Relaxed structures from a DFT study of interstitial Mo in GaN (P63mc)

They can include metastable forms and reference structures, such as a clean host or a free molecule. Learned potentials proposed many of the starting structures, and made any amorphous part.

A periodic cell (Ga150MoN150, charge +3, net moment 3 μB), relaxed in DD-r2SCAN (18.4% exact exchange):
301
Lattice="15.8551 0 0 -7.9275 13.7309 0 0 0 15.4707" pbc="T T T"
Ga 0.002 1.829 0.002
Ga 3.167 1.832 0.004
Ga 6.339 1.835 0.006
Ga 9.518 1.835 0.009
Ga 12.693 1.836 0.007
Ga -1.585 4.566 0.007
Ga 1.588 4.567 0.005
Ga 11.1 4.576 0
Ga -3.173 7.316 0.009
Ga 3.174 7.322 0.013
Ga -4.762 10.069 0.006
Ga 4.759 10.066 0.013
Ga -6.345 12.818 0.004
Ga -3.188 12.825 0.025
Ga 6.352 12.818 0.005
Ga -0.003 7.285 0.06
Ga -1.601 10.066 0.058
Ga 1.598 10.062 0.051
Ga -0.005 12.83 0.058
Ga 3.203 12.837 0.06
N 0.001 1.83 1.944
N 3.171 1.829 1.944
N 6.343 1.829 1.945
N 9.512 1.83 1.948
N 12.687 1.831 1.947
N -1.585 4.574 1.947
N 1.586 4.572 1.945
N 4.755 4.574 1.937
N 7.928 4.577 1.937
N 11.1 4.576 1.94
N -3.171 7.324 1.948
N 6.345 7.321 1.934
N 9.513 7.322 1.937
N -4.754 10.069 1.945
N 7.929 10.072 1.937
N -6.341 12.816 1.944
N 6.346 12.817 1.945
N -0.001 7.318 1.988
N 3.17 7.325 1.959
N -1.587 10.07 1.988
N 1.586 10.068 1.992
N 4.754 10.068 1.959
N -3.172 12.816 1.957
N -0.002 12.816 1.988
N 3.174 12.819 1.988
Ga 1.585 0.916 2.579
Ga 4.752 0.92 2.58
Ga 7.927 0.929 2.59
Ga 11.104 0.929 2.587
Ga 14.274 0.917 2.58
Ga 0 3.657 2.58
Ga 3.172 3.659 2.576
Ga 6.343 3.666 2.569
Ga 9.513 3.668 2.572
Ga 12.684 3.661 2.578
Ga -1.595 6.396 2.587
Ga 1.59 6.393 2.584
Ga 4.766 6.402 2.565
Ga 7.928 6.407 2.571
Ga 11.093 6.404 2.572
Ga -3.184 9.147 2.59
Ga 0.001 9.149 2.61
Ga 3.179 9.149 2.599
Ga 6.352 9.148 2.565
Ga 9.509 9.15 2.569
Ga -4.763 11.901 2.58
Ga -1.596 11.906 2.602
Ga 1.59 11.901 2.61
Ga 4.771 11.903 2.584
Ga 7.93 11.9 2.576
N 1.585 0.916 4.523
N 4.753 0.915 4.524
N 7.928 0.926 4.535
N 11.102 0.922 4.528
N 14.271 0.917 4.524
N -0.001 3.659 4.524
N 3.171 3.66 4.52
N 6.343 3.666 4.511
N 9.513 3.667 4.515
N 12.684 3.661 4.522
N -1.59 6.401 4.528
N 1.582 6.396 4.524
N 4.768 6.401 4.507
N 7.928 6.407 4.516
N 11.094 6.405 4.515
N -3.18 9.148 4.535
N 6.354 9.148 4.507
N 9.51 9.15 4.511
N -4.758 11.903 4.525
N -1.593 11.904 4.547
N 4.764 11.909 4.524
N 7.929 11.901 4.52
N 0.004 9.157 4.581
N 3.174 9.152 4.566
N 1.585 11.895 4.581
Ga 6.328 1.845 5.138
Ga 9.523 1.847 5.143
Ga 4.757 4.572 5.144
Ga 7.927 4.58 5.146
Ga 11.099 4.577 5.147
Ga -3.18 7.306 5.143
Ga -0.003 7.296 5.146
Ga 3.179 7.285 5.121
Ga 6.347 7.32 5.145
Ga 9.51 7.321 5.146
Ga -4.776 10.073 5.138
Ga -1.61 10.073 5.144
Ga 4.793 10.081 5.121
Ga 7.932 10.07 5.144
Ga -0.016 12.834 5.144
Ga 3.193 12.831 5.146
Ga 0.001 1.83 5.155
Ga 3.165 1.832 5.153
Ga 12.692 1.836 5.156
Ga -1.586 4.567 5.156
Ga 1.585 4.563 5.156
Ga 1.596 10.063 5.166
Ga -6.346 12.819 5.153
Ga -3.186 12.824 5.16
Ga 6.353 12.823 5.156
N 0 1.83 7.101
N 3.167 1.83 7.101
N 6.32 1.849 7.083
N 9.529 1.845 7.089
N 12.69 1.834 7.104
N -1.585 4.57 7.104
N 1.582 4.572 7.103
N 4.754 4.567 7.089
N 7.926 4.578 7.094
N 11.102 4.575 7.093
N -3.176 7.302 7.089
N -0.007 7.301 7.103
N 3.181 7.263 7.061
N 6.34 7.324 7.094
N 9.511 7.323 7.094
N -4.784 10.079 7.083
N -1.629 10.074 7.115
N 4.813 10.091 7.061
N 7.934 10.076 7.089
N -6.343 12.819 7.101
N -3.175 12.817 7.118
N -0.026 12.85 7.115
N 3.186 12.832 7.103
N 6.345 12.82 7.103
N 1.604 10.058 7.278
Ga -0.093 9.105 7.65
Ga 3.341 9.056 7.594
Ga 1.582 12.005 7.65
Ga 1.582 0.917 7.731
Ga 4.747 0.927 7.729
Ga 11.111 0.94 7.736
Ga 14.275 0.919 7.734
Ga 7.919 0.994 7.663
Ga -0.001 3.654 7.734
Ga 3.17 3.658 7.73
Ga 6.338 3.677 7.724
Ga 9.516 3.679 7.725
Ga 12.683 3.662 7.733
Ga -1.601 6.384 7.736
Ga 1.588 6.388 7.732
Ga 4.778 6.378 7.729
Ga 7.928 6.407 7.726
Ga 11.084 6.396 7.725
Ga -3.243 9.122 7.663
Ga 9.498 9.15 7.724
Ga 6.378 9.15 7.729
Ga -4.771 11.902 7.729
Ga -1.603 11.91 7.715
Ga 4.774 11.907 7.732
Ga 7.929 11.902 7.73
Ga 1.751 9.973 9.438
N 7.921 1.082 9.617
N -3.318 9.076 9.617
N 3.318 9.069 9.572
N 1.586 0.915 9.678
N 4.765 0.912 9.681
N 11.09 0.909 9.686
N 14.268 0.914 9.68
N 0 3.663 9.68
N 3.17 3.663 9.677
N 6.332 3.693 9.67
N 9.517 3.686 9.671
N 12.683 3.662 9.679
N -1.585 6.417 9.686
N 1.581 6.42 9.68
N 4.762 6.399 9.673
N 7.922 6.411 9.671
N 11.079 6.392 9.671
N 9.48 9.146 9.67
N -0.037 9.174 9.69
N 6.352 9.153 9.673
N -4.75 11.894 9.681
N -1.546 11.877 9.72
N 1.549 11.921 9.69
N 4.743 11.897 9.68
N 7.926 11.9 9.677
Ga -1.853 9.972 10.18
Ga -0.05 13.095 10.18
Ga 0 1.83 10.314
Ga 3.161 1.835 10.312
Ga 12.694 1.834 10.315
Ga 6.298 1.901 10.317
Ga 9.551 1.89 10.318
Ga -1.584 4.567 10.315
Ga 1.584 4.569 10.314
Ga 4.749 4.584 10.317
Ga 7.926 4.59 10.31
Ga 11.1 4.576 10.315
Ga -3.204 7.26 10.318
Ga 0.003 7.297 10.346
Ga 3.187 7.284 10.32
Ga 6.343 7.322 10.31
Ga 9.5 7.318 10.31
Ga -4.84 10.071 10.317
Ga 4.798 10.075 10.32
Ga 7.918 10.072 10.317
Ga -6.351 12.822 10.312
Ga -3.198 12.831 10.332
Ga 3.195 12.826 10.346
Ga 6.348 12.821 10.314
Mo 0.189 10.875 11.134
N -1.531 10.073 12.22
N 0.024 12.766 12.22
N 0.003 1.829 12.256
N 3.172 1.829 12.254
N 6.349 1.819 12.254
N 9.517 1.824 12.256
N 12.69 1.832 12.257
N -1.584 4.571 12.257
N 1.588 4.573 12.256
N 4.756 4.576 12.259
N 7.928 4.575 12.253
N 11.101 4.575 12.258
N -3.163 7.323 12.256
N 0.001 7.298 12.28
N 3.164 7.329 12.255
N 6.339 7.325 12.253
N 9.515 7.323 12.253
N -4.743 10.069 12.254
N 4.747 10.072 12.255
N 7.928 10.07 12.259
N -6.34 12.814 12.254
N -3.18 12.82 12.267
N 3.193 12.827 12.281
N 6.347 12.815 12.256
N 1.536 10.097 12.441
Ga 1.584 0.916 12.895
Ga 4.747 0.933 12.905
Ga 7.937 0.944 12.907
Ga 11.118 0.938 12.912
Ga 14.277 0.917 12.897
Ga 0.002 3.655 12.897
Ga 3.172 3.659 12.895
Ga 6.344 3.67 12.897
Ga 9.513 3.671 12.898
Ga 12.686 3.66 12.896
Ga -1.595 6.379 12.912
Ga 1.601 6.383 12.913
Ga 4.761 6.408 12.897
Ga 7.926 6.408 12.889
Ga 11.09 6.403 12.898
Ga -3.191 9.131 12.907
Ga 6.344 9.15 12.897
Ga 9.507 9.147 12.897
Ga 3.177 9.15 12.896
Ga -4.777 11.9 12.905
Ga 4.786 11.899 12.913
Ga 7.93 11.9 12.895
Ga -1.655 11.94 12.973
Ga 0.009 9.024 13.065
Ga 1.702 11.957 13.065
N 1.588 0.914 14.835
N 4.759 0.913 14.84
N 7.928 0.903 14.834
N 11.101 0.916 14.849
N 14.271 0.915 14.837
N 0.001 3.66 14.837
N 3.172 3.659 14.834
N 6.344 3.658 14.834
N 9.513 3.658 14.835
N 12.684 3.661 14.836
N -1.585 6.404 14.849
N 4.753 6.409 14.836
N 7.928 6.407 14.828
N 11.101 6.409 14.835
N -3.161 9.159 14.834
N 3.166 9.156 14.845
N 6.339 9.156 14.836
N 9.516 9.154 14.834
N -4.753 11.899 14.84
N 7.93 11.9 14.834
N 1.585 6.408 14.852
N -0.013 9.136 14.942
N -1.581 11.897 14.872
N 1.594 11.92 14.942
N 4.756 11.9 14.852
Ga 4.755 4.575 15.468
Ga 7.928 4.58 15.469
Ga 6.344 7.322 15.466
Ga 9.511 7.321 15.469
Ga 7.928 10.071 15.468

A periodic cell (Ga150MoN150, charge +2, net moment 2 μB), relaxed in DD-r2SCAN (18.4% exact exchange):
301
Lattice="15.8551 0 0 -7.9275 13.7309 0 0 0 15.4707" pbc="T T T"
Ga -0.002 1.832 0.015
Ga 9.52 1.837 0
Ga 12.684 1.835 -0.001
Ga 6.365 1.863 0.024
Ga -1.589 4.575 -0.001
Ga 1.546 4.644 0.003
Ga 4.792 4.639 0.001
Ga 7.941 4.586 0.002
Ga 11.103 4.574 0.001
Ga -3.173 7.313 0
Ga -0.009 7.329 0.003
Ga 6.341 7.323 0.001
Ga 9.512 7.307 0.002
Ga -4.773 10.033 0.024
Ga -1.573 10.027 0.006
Ga 7.891 10.007 0.001
Ga 0.042 12.826 0.006
Ga 3.161 12.819 0.003
Ga 6.264 12.816 0.003
Mo -4.535 13.603 0.782
N 3.201 1.815 1.921
N 9.52 1.831 1.943
N 12.69 1.828 1.942
N -1.58 4.573 1.942
N 1.592 4.572 1.942
N 4.764 4.58 1.941
N 7.937 4.58 1.945
N 11.105 4.573 1.943
N -3.168 7.317 1.943
N -0.002 7.324 1.946
N 3.17 7.324 1.94
N 6.344 7.322 1.944
N 9.514 7.313 1.945
N -1.595 10.077 1.941
N 1.58 10.072 1.94
N 4.755 10.07 1.94
N 7.929 10.061 1.941
N -6.314 12.797 1.921
N -0.011 12.819 1.941
N 3.169 12.816 1.946
N 6.35 12.812 1.942
N 0 1.83 1.951
N 6.366 1.848 1.964
N -4.759 10.04 1.964
N -3.222 12.845 2.184
Ga 1.547 0.937 2.628
Ga 7.95 0.916 2.595
Ga 11.103 0.916 2.58
Ga 14.261 0.912 2.587
Ga -0.002 3.67 2.587
Ga 3.184 3.686 2.589
Ga 6.36 3.685 2.594
Ga 9.521 3.662 2.582
Ga 12.687 3.659 2.581
Ga -1.584 6.403 2.58
Ga 1.586 6.416 2.583
Ga 4.755 6.419 2.583
Ga 7.929 6.407 2.583
Ga 11.102 6.4 2.582
Ga -3.161 9.133 2.595
Ga 6.332 9.149 2.583
Ga 9.502 9.126 2.594
Ga -0.001 9.157 2.583
Ga 3.166 9.156 2.576
Ga -1.591 11.903 2.589
Ga 1.582 11.899 2.583
Ga 4.75 11.895 2.583
Ga 7.913 11.877 2.589
Ga 4.854 0.98 2.735
Ga -4.764 11.783 2.735
N 1.593 0.911 4.546
N 7.928 0.917 4.537
N 11.102 0.916 4.521
N 14.274 0.913 4.525
N 0.004 3.659 4.525
N 3.172 3.657 4.522
N 6.346 3.666 4.534
N 9.516 3.661 4.523
N 12.688 3.659 4.522
N -1.584 6.404 4.521
N 1.586 6.407 4.521
N 4.755 6.408 4.522
N 7.927 6.408 4.523
N 11.1 6.405 4.523
N 9.511 9.148 4.534
N -3.172 9.153 4.537
N -0.005 9.155 4.523
N 3.169 9.155 4.516
N 6.341 9.155 4.522
N -1.585 11.9 4.54
N 1.582 11.903 4.523
N 4.757 11.9 4.521
N 7.932 11.901 4.522
N 4.766 0.943 4.625
N -4.776 11.877 4.625
Ga -0.008 1.835 5.171
Ga 3.165 1.846 5.205
Ga 9.522 1.833 5.16
Ga 12.684 1.831 5.159
Ga 6.37 1.852 5.211
Ga -1.586 4.576 5.159
Ga 1.583 4.582 5.161
Ga 4.76 4.582 5.164
Ga 7.936 4.582 5.162
Ga 11.102 4.574 5.159
Ga -3.169 7.314 5.16
Ga -0.002 7.323 5.154
Ga 3.17 7.327 5.155
Ga 6.342 7.323 5.157
Ga 9.513 7.313 5.162
Ga -4.762 10.034 5.211
Ga -1.584 10.069 5.171
Ga 1.585 10.069 5.152
Ga 4.753 10.068 5.155
Ga 7.924 10.063 5.164
Ga -6.358 12.813 5.205
Ga -3.164 12.811 5.19
Ga 0 12.814 5.171
Ga 3.17 12.817 5.154
Ga 6.337 12.815 5.161
N 0 1.83 7.108
N 3.168 1.833 7.139
N 6.347 1.836 7.141
N 9.518 1.833 7.102
N 12.686 1.831 7.101
N -1.584 4.575 7.101
N 1.586 4.576 7.102
N 4.756 4.578 7.105
N 7.931 4.578 7.103
N 11.101 4.575 7.101
N -3.171 7.317 7.102
N -0.002 7.321 7.095
N 3.17 7.325 7.096
N 6.343 7.322 7.098
N 9.514 7.319 7.103
N -4.759 10.062 7.141
N -1.587 10.071 7.116
N 1.586 10.069 7.093
N 4.755 10.069 7.096
N 7.926 10.069 7.105
N -6.346 12.816 7.139
N -3.172 12.816 7.136
N -0.003 12.816 7.116
N 3.171 12.818 7.095
N 6.342 12.815 7.102
Ga 7.941 0.919 7.741
Ga 11.102 0.916 7.733
Ga 14.267 0.916 7.736
Ga -0.002 3.663 7.736
Ga 3.171 3.673 7.745
Ga 6.347 3.674 7.743
Ga 9.517 3.663 7.736
Ga 12.685 3.661 7.735
Ga -1.584 6.404 7.733
Ga 1.585 6.412 7.727
Ga 4.755 6.414 7.73
Ga 7.927 6.407 7.735
Ga 11.099 6.403 7.736
Ga -3.168 9.14 7.741
Ga 0.006 9.15 7.725
Ga 9.504 9.143 7.743
Ga 3.17 9.154 7.729
Ga 6.336 9.152 7.73
Ga 1.592 11.896 7.725
Ga 4.752 11.898 7.727
Ga 7.917 11.894 7.745
Ga 1.577 0.92 7.755
Ga 4.759 0.916 7.76
Ga -4.756 11.897 7.76
Ga -1.584 11.899 7.753
N 1.58 0.918 9.698
N 4.756 0.911 9.724
N 7.936 0.924 9.68
N 11.101 0.916 9.678
N 14.27 0.919 9.681
N -0.003 3.659 9.681
N 3.171 3.672 9.689
N 6.345 3.67 9.682
N 9.515 3.663 9.681
N 12.685 3.661 9.68
N -1.586 6.405 9.678
N 1.585 6.412 9.67
N 4.755 6.414 9.672
N 7.927 6.408 9.678
N 11.098 6.405 9.681
N -3.175 9.142 9.68
N 0.008 9.148 9.667
N 9.507 9.146 9.682
N 3.17 9.154 9.674
N 6.336 9.152 9.672
N -4.754 11.902 9.724
N -1.587 11.9 9.715
N 1.594 11.896 9.667
N 4.752 11.898 9.67
N 7.919 11.894 9.689
Ga -0.008 1.835 10.32
Ga 3.159 1.846 10.304
Ga 6.359 1.845 10.302
Ga 9.523 1.837 10.314
Ga 12.683 1.833 10.312
Ga -1.588 4.576 10.312
Ga 1.574 4.589 10.298
Ga 4.765 4.591 10.301
Ga 7.934 4.582 10.313
Ga 11.1 4.576 10.312
Ga -3.172 7.311 10.314
Ga 0 7.32 10.303
Ga 3.17 7.326 10.304
Ga 6.342 7.323 10.305
Ga 9.512 7.314 10.313
Ga -4.761 10.047 10.302
Ga -1.582 10.04 10.282
Ga 1.587 10.068 10.304
Ga 4.753 10.069 10.304
Ga 7.919 10.055 10.301
Ga -6.361 12.818 10.304
Ga -3.167 12.813 10.337
Ga 0.027 12.826 10.282
Ga 3.173 12.817 10.303
Ga 6.326 12.819 10.298
N 1.566 4.595 12.241
N 4.77 4.592 12.246
N -0.004 7.317 12.248
N 6.344 7.322 12.25
N -1.581 10.021 12.222
N 7.921 10.049 12.246
N 0.044 12.836 12.222
N 3.174 12.822 12.248
N 6.316 12.823 12.241
N 0.004 1.828 12.276
N 9.518 1.835 12.26
N 12.686 1.832 12.259
N 3.151 1.862 12.264
N 6.36 1.851 12.251
N -1.586 4.574 12.259
N 7.935 4.581 12.258
N 11.101 4.575 12.258
N -3.173 7.316 12.26
N 3.168 7.326 12.251
N 9.513 7.314 12.258
N -4.765 10.043 12.251
N 1.581 10.071 12.252
N 4.752 10.07 12.251
N -6.379 12.817 12.264
N -3.16 12.809 12.399
Ga 4.76 1.004 12.829
Ga 3.164 3.727 12.828
Ga -1.462 11.828 12.76
Ga -4.832 11.852 12.829
Ga 7.867 11.873 12.828
Ga 1.583 0.916 12.886
Ga 7.94 0.924 12.888
Ga 11.102 0.917 12.889
Ga 14.263 0.915 12.889
Ga -0.004 3.667 12.889
Ga 6.354 3.684 12.891
Ga 9.519 3.665 12.891
Ga 12.684 3.662 12.889
Ga -1.586 6.404 12.889
Ga 1.58 6.422 12.882
Ga 4.757 6.424 12.882
Ga 7.926 6.408 12.889
Ga 11.098 6.401 12.891
Ga -3.173 9.138 12.888
Ga 0.012 9.133 12.885
Ga 6.328 9.144 12.882
Ga 9.499 9.132 12.891
Ga 3.168 9.155 12.884
Ga 1.609 11.9 12.885
Ga 4.742 11.897 12.882
N -1.43 11.81 14.724
N 7.919 0.918 14.837
N 11.101 0.917 14.835
N 14.282 0.909 14.839
N 4.746 1.032 14.806
N 0.011 3.654 14.839
N 6.346 3.68 14.84
N 9.516 3.662 14.837
N 12.688 3.659 14.835
N 3.16 3.834 14.778
N -1.586 6.405 14.835
N 1.573 6.441 14.828
N 4.757 6.438 14.827
N 7.924 6.409 14.835
N 11.099 6.405 14.837
N 0.004 9.144 14.83
N 6.316 9.138 14.827
N 9.498 9.141 14.84
N -3.178 9.159 14.837
N 3.162 9.159 14.829
N 7.773 11.823 14.778
N -4.864 11.851 14.806
N 1.595 11.901 14.83
N 4.722 11.894 14.828
Ga -2.999 12.716 14.772
N 1.642 0.882 14.879
Ga 3.163 2.109 15.358
Ga -6.587 12.683 15.358
Ga 3.166 7.337 15.467
Ga 1.583 10.071 15.467
Ga 4.741 10.066 15.467

A periodic cell (Ga150MoN150, charge +1, net moment 1 μB), relaxed in DD-r2SCAN (18.4% exact exchange):
301
Lattice="15.8551 0 0 -7.9275 13.7309 0 0 0 15.4707" pbc="T T T"
Ga 0.001 1.83 0.001
Ga 3.169 1.83 0.001
Ga 6.338 1.826 0.01
Ga 9.512 1.815 0.024
Ga 12.687 1.826 0.01
Ga -1.58 4.577 0.01
Ga 1.585 4.578 0.002
Ga 4.75 4.577 0.01
Ga 7.918 4.572 0.017
Ga 11.107 4.572 0.017
Ga -3.158 7.331 0.024
Ga 0.003 7.325 0.003
Ga 3.167 7.325 0.003
Ga 6.328 7.331 0.024
Ga 9.512 7.333 0.017
Ga -4.754 10.075 0.01
Ga -1.583 10.072 0.003
Ga 1.585 10.069 0.002
Ga 4.752 10.072 0.003
Ga 7.924 10.075 0.01
Ga -6.343 12.818 0.001
Ga -3.171 12.815 0.002
Ga -0.001 12.812 0.003
Ga 3.171 12.812 0.003
Ga 6.34 12.815 0.002
N 0 1.83 1.942
N 3.169 1.83 1.942
N 1.585 4.579 1.943
N 0.001 7.325 1.945
N 3.169 7.325 1.945
N -1.584 10.07 1.945
N 1.585 10.069 1.945
N 4.754 10.07 1.945
N -6.343 12.817 1.942
N -3.17 12.815 1.943
N 0 12.814 1.945
N 3.17 12.814 1.945
N 6.34 12.815 1.943
N 6.341 1.829 1.951
N 9.512 1.827 1.961
N 12.683 1.829 1.951
N -1.585 4.578 1.951
N 4.755 4.578 1.951
N 7.925 4.576 1.96
N 11.1 4.576 1.96
N -3.168 7.325 1.961
N 6.338 7.325 1.961
N 9.512 7.325 1.96
N -4.756 10.07 1.951
N 7.926 10.07 1.951
Ga 1.585 0.915 2.576
Ga 4.753 0.914 2.575
Ga 7.925 0.91 2.582
Ga 11.099 0.91 2.582
Ga 14.272 0.914 2.575
Ga 0.003 3.66 2.575
Ga 3.167 3.66 2.575
Ga 6.338 3.66 2.584
Ga 9.512 3.66 2.587
Ga 12.686 3.66 2.584
Ga -1.58 6.409 2.582
Ga 1.585 6.409 2.578
Ga 4.75 6.409 2.582
Ga 7.925 6.409 2.587
Ga 11.1 6.409 2.587
Ga -3.167 9.158 2.582
Ga 0.001 9.155 2.579
Ga 3.169 9.155 2.579
Ga 6.337 9.158 2.582
Ga 9.512 9.157 2.584
Ga -4.757 11.904 2.575
Ga -1.585 11.9 2.578
Ga 1.585 11.898 2.579
Ga 4.755 11.9 2.578
Ga 7.927 11.904 2.575
N 1.585 0.915 4.519
N 4.752 0.913 4.517
N 7.928 0.911 4.523
N 11.097 0.911 4.523
N 14.273 0.913 4.517
N 0.004 3.659 4.517
N 3.166 3.659 4.517
N 6.338 3.66 4.531
N 9.512 3.661 4.537
N 12.687 3.66 4.531
N -1.583 6.411 4.523
N 1.585 6.409 4.522
N 4.752 6.411 4.523
N 7.926 6.408 4.537
N 11.099 6.408 4.537
N -3.167 9.156 4.523
N 0.001 9.155 4.523
N 3.169 9.155 4.523
N 6.337 9.155 4.523
N 9.512 9.158 4.531
N -4.757 11.905 4.517
N -1.585 11.9 4.522
N 1.585 11.899 4.523
N 4.755 11.9 4.522
N 7.927 11.905 4.517
Ga 6.339 1.819 5.141
Ga 12.686 1.819 5.141
Ga -1.574 4.581 5.141
Ga 4.744 4.581 5.141
Ga -4.748 10.078 5.141
Ga 7.918 10.078 5.141
Ga 0.001 1.83 5.15
Ga 3.169 1.83 5.15
Ga 9.512 1.823 5.153
Ga 1.585 4.579 5.15
Ga 7.924 4.575 5.157
Ga 11.101 4.575 5.157
Ga -3.165 7.327 5.153
Ga 0.003 7.326 5.156
Ga 3.167 7.326 5.156
Ga 6.335 7.327 5.154
Ga 9.512 7.327 5.157
Ga -1.582 10.071 5.156
Ga 1.585 10.069 5.156
Ga 4.752 10.071 5.156
Ga -6.343 12.817 5.15
Ga -3.17 12.815 5.15
Ga 0 12.811 5.156
Ga 3.17 12.811 5.156
Ga 6.34 12.815 5.15
N 0 1.83 7.096
N 3.169 1.83 7.096
N 6.337 1.81 7.084
N 9.512 1.82 7.101
N 12.687 1.81 7.084
N -1.566 4.584 7.084
N 1.585 4.581 7.094
N 4.736 4.584 7.084
N 7.915 4.57 7.119
N 11.11 4.57 7.119
N -3.163 7.329 7.101
N 0.002 7.326 7.101
N 3.168 7.326 7.101
N 6.332 7.328 7.101
N 9.512 7.337 7.119
N -4.741 10.083 7.084
N -1.582 10.07 7.101
N 1.585 10.069 7.101
N 4.752 10.07 7.101
N 7.911 10.083 7.084
N -6.343 12.817 7.096
N -3.168 12.814 7.094
N 0 12.812 7.101
N 3.169 12.812 7.101
N 6.338 12.814 7.094
Ga 1.585 0.915 7.73
Ga 4.748 0.907 7.726
Ga 7.924 0.907 7.731
Ga 11.1 0.907 7.731
Ga 14.277 0.907 7.726
Ga 6.297 3.636 7.664
Ga 9.512 3.644 7.718
Ga 12.727 3.636 7.664
Ga 0.011 3.659 7.726
Ga 3.159 3.659 7.726
Ga -1.578 6.41 7.731
Ga 1.585 6.409 7.732
Ga 4.747 6.41 7.731
Ga 7.912 6.416 7.718
Ga 11.113 6.416 7.718
Ga -3.166 9.16 7.731
Ga 0.002 9.156 7.733
Ga 3.168 9.155 7.733
Ga 6.335 9.16 7.731
Ga 9.512 9.205 7.664
Ga -4.754 11.911 7.726
Ga -1.585 11.9 7.732
Ga 1.585 11.897 7.733
Ga 4.755 11.9 7.732
Ga 7.923 11.911 7.726
N 6.195 3.577 9.617
N 12.83 3.577 9.617
N 9.512 9.323 9.617
N 1.585 0.915 9.674
N 4.736 0.898 9.671
N 7.918 0.905 9.68
N 11.106 0.906 9.68
N 14.289 0.898 9.671
N 9.512 3.608 9.668
N 0.025 3.653 9.671
N 3.145 3.653 9.671
N -1.573 6.406 9.68
N 1.585 6.407 9.678
N 4.743 6.406 9.68
N 7.881 6.434 9.668
N 11.144 6.435 9.667
N -3.167 9.166 9.68
N 0.001 9.155 9.679
N 3.168 9.155 9.679
N 6.337 9.166 9.68
N -4.752 11.926 9.671
N -1.587 11.901 9.678
N 1.585 11.898 9.679
N 4.756 11.9 9.678
N 7.921 11.926 9.671
Ga 7.698 4.445 10.153
Ga 11.327 4.445 10.152
Ga 9.512 7.588 10.153
Ga 0.007 1.826 10.312
Ga 3.163 1.826 10.312
Ga 6.312 1.769 10.319
Ga 9.512 1.797 10.325
Ga 12.713 1.769 10.319
Ga -1.518 4.582 10.319
Ga 1.585 4.579 10.315
Ga 4.688 4.582 10.319
Ga -3.142 7.34 10.325
Ga 0.009 7.329 10.315
Ga 3.161 7.329 10.315
Ga 6.312 7.34 10.325
Ga -4.719 10.126 10.319
Ga -1.576 10.075 10.315
Ga 1.585 10.069 10.315
Ga 4.746 10.075 10.315
Ga 7.888 10.126 10.319
Ga -6.343 12.824 10.312
Ga -3.17 12.814 10.315
Ga 0 12.804 10.315
Ga 3.17 12.804 10.315
Ga 6.339 12.814 10.315
Mo 9.513 5.493 11.09
N 0 1.83 12.256
N 3.169 1.83 12.256
N 6.335 1.822 12.257
N 9.512 1.802 12.266
N 12.689 1.822 12.257
N -1.575 4.577 12.257
N 1.585 4.579 12.259
N 4.745 4.577 12.257
N 7.894 4.558 12.329
N 11.131 4.558 12.33
N -3.147 7.338 12.266
N 0.004 7.325 12.258
N 3.165 7.325 12.258
N 6.317 7.338 12.266
N 9.512 7.361 12.33
N -4.752 10.079 12.257
N -1.582 10.073 12.258
N 1.585 10.069 12.258
N 4.751 10.073 12.258
N 7.922 10.079 12.257
N -6.343 12.817 12.256
N -3.17 12.815 12.259
N -0.001 12.81 12.258
N 3.171 12.81 12.258
N 6.34 12.815 12.259
Ga 1.585 0.915 12.892
Ga 4.748 0.91 12.899
Ga 7.918 0.901 12.902
Ga 11.107 0.901 12.902
Ga 14.277 0.91 12.899
Ga 6.313 3.645 12.911
Ga 12.712 3.645 12.911
Ga 0.008 3.658 12.899
Ga 3.162 3.658 12.899
Ga -1.569 6.408 12.902
Ga 1.585 6.409 12.896
Ga 4.739 6.408 12.902
Ga -3.163 9.169 12.902
Ga 0.002 9.156 12.895
Ga 3.168 9.156 12.895
Ga 6.333 9.169 12.902
Ga 9.512 9.187 12.911
Ga -4.756 11.91 12.899
Ga -1.585 11.9 12.896
Ga 1.585 11.897 12.895
Ga 4.755 11.9 12.896
Ga 7.926 11.91 12.899
Ga 9.513 3.585 12.963
Ga 7.861 6.446 12.963
Ga 11.164 6.446 12.963
N 1.585 0.915 14.834
N 4.754 0.914 14.839
N 7.925 0.914 14.843
N 11.1 0.914 14.843
N 14.27 0.914 14.839
N 0.001 3.661 14.839
N 3.169 3.661 14.839
N 6.332 3.657 14.849
N 12.692 3.656 14.849
N -1.584 6.407 14.843
N 1.585 6.408 14.838
N 4.754 6.407 14.843
N -3.171 9.156 14.843
N 0 9.154 14.838
N 3.17 9.154 14.838
N 6.341 9.156 14.843
N 9.512 9.164 14.849
N -4.757 11.902 14.839
N -1.586 11.9 14.838
N 1.585 11.9 14.838
N 4.756 11.9 14.838
N 7.927 11.902 14.839
N 9.512 3.652 14.883
N 7.918 6.413 14.883
N 11.107 6.413 14.883
